Relaxed structures from a DFT study of gaseous InMe2(hfac); name: (hexafluoroacetylacetonato)dimethylindium

They can include metastable forms and fragments. An ion may have rearranged or come apart. Learned potentials proposed many of the starting structures.

The neutral form of InMe2(hfac) (7 C, 6 F, 7 H, 1 In and 2 O atoms, singlet), relaxed in ωB97X-D3(BJ):
23
pbc="F F F"
In -0.502 1.787 -0.284
C -2.579 1.986 0.072
H -2.772 2.668 0.913
H -3.099 2.374 -0.817
H -2.994 0.998 0.318
C 1.292 2.776 -0.818
H 1.188 3.318 -1.769
H 1.588 3.493 -0.038
H 2.091 2.027 -0.926
F 1.305 -2.558 2.671
C 0.981 -1.255 2.703
F 2.068 -0.569 3.088
F 0.029 -1.09 3.633
C 0.483 -0.721 1.336
O 0.169 0.493 1.373
C 0.44 -1.609 0.25
C 0.01 -1.226 -1.029
C -0.008 -2.297 -2.148
F -1.255 -2.443 -2.621
F 0.417 -3.499 -1.728
F 0.781 -1.912 -3.163
O -0.381 -0.101 -1.424
H 0.75 -2.638 0.408

The cation of InMe2(hfac) (7 C, 6 F, 7 H, 1 In and 2 O atoms, charge +1, doublet), relaxed in ωB97X-D3(BJ):
23
pbc="F F F"
In -0.931 1.34 -0.024
C -2.334 2.898 0.138
H -1.837 3.771 0.58
H -2.714 3.131 -0.865
H -3.149 2.549 0.787
C 0.873 2.197 -1.488
H 0.509 3.2 -1.731
H 1.674 2.105 -0.743
H 0.779 1.414 -2.251
F 0.083 -3.824 -1.265
C -0.614 -2.741 -1.605
F -1.915 -3.036 -1.593
F -0.262 -2.367 -2.841
C -0.349 -1.56 -0.637
O -1.01 -0.516 -0.946
C 0.548 -1.72 0.423
C 0.848 -0.695 1.323
C 1.87 -0.946 2.461
F 2.885 -0.085 2.321
F 2.348 -2.189 2.429
F 1.278 -0.735 3.638
O 0.383 0.491 1.337
H 1.036 -2.684 0.55

The anion of InMe2(hfac) (7 C, 6 F, 7 H, 1 In and 2 O atoms, charge -1, doublet), relaxed in ωB97X-D3(BJ):
23
pbc="F F F"
In -0.812 1.436 -0.148
C -2.914 1.728 0.224
H -3.078 2.378 1.099
H -3.423 2.182 -0.641
H -3.381 0.752 0.428
C 0.655 2.884 -0.784
H 0.395 3.31 -1.767
H 0.75 3.712 -0.063
H 1.634 2.387 -0.871
F 2.022 -2.347 2.478
C 1.33 -1.186 2.607
F 2.221 -0.269 3.078
F 0.451 -1.385 3.629
C 0.649 -0.737 1.34
O -0.02 0.391 1.505
C 0.765 -1.512 0.179
C 0.172 -1.256 -1.064
C 0.399 -2.208 -2.209
F -0.763 -2.713 -2.708
F 1.167 -3.281 -1.888
F 1.013 -1.612 -3.271
O -0.608 -0.245 -1.404
H 1.375 -2.411 0.252
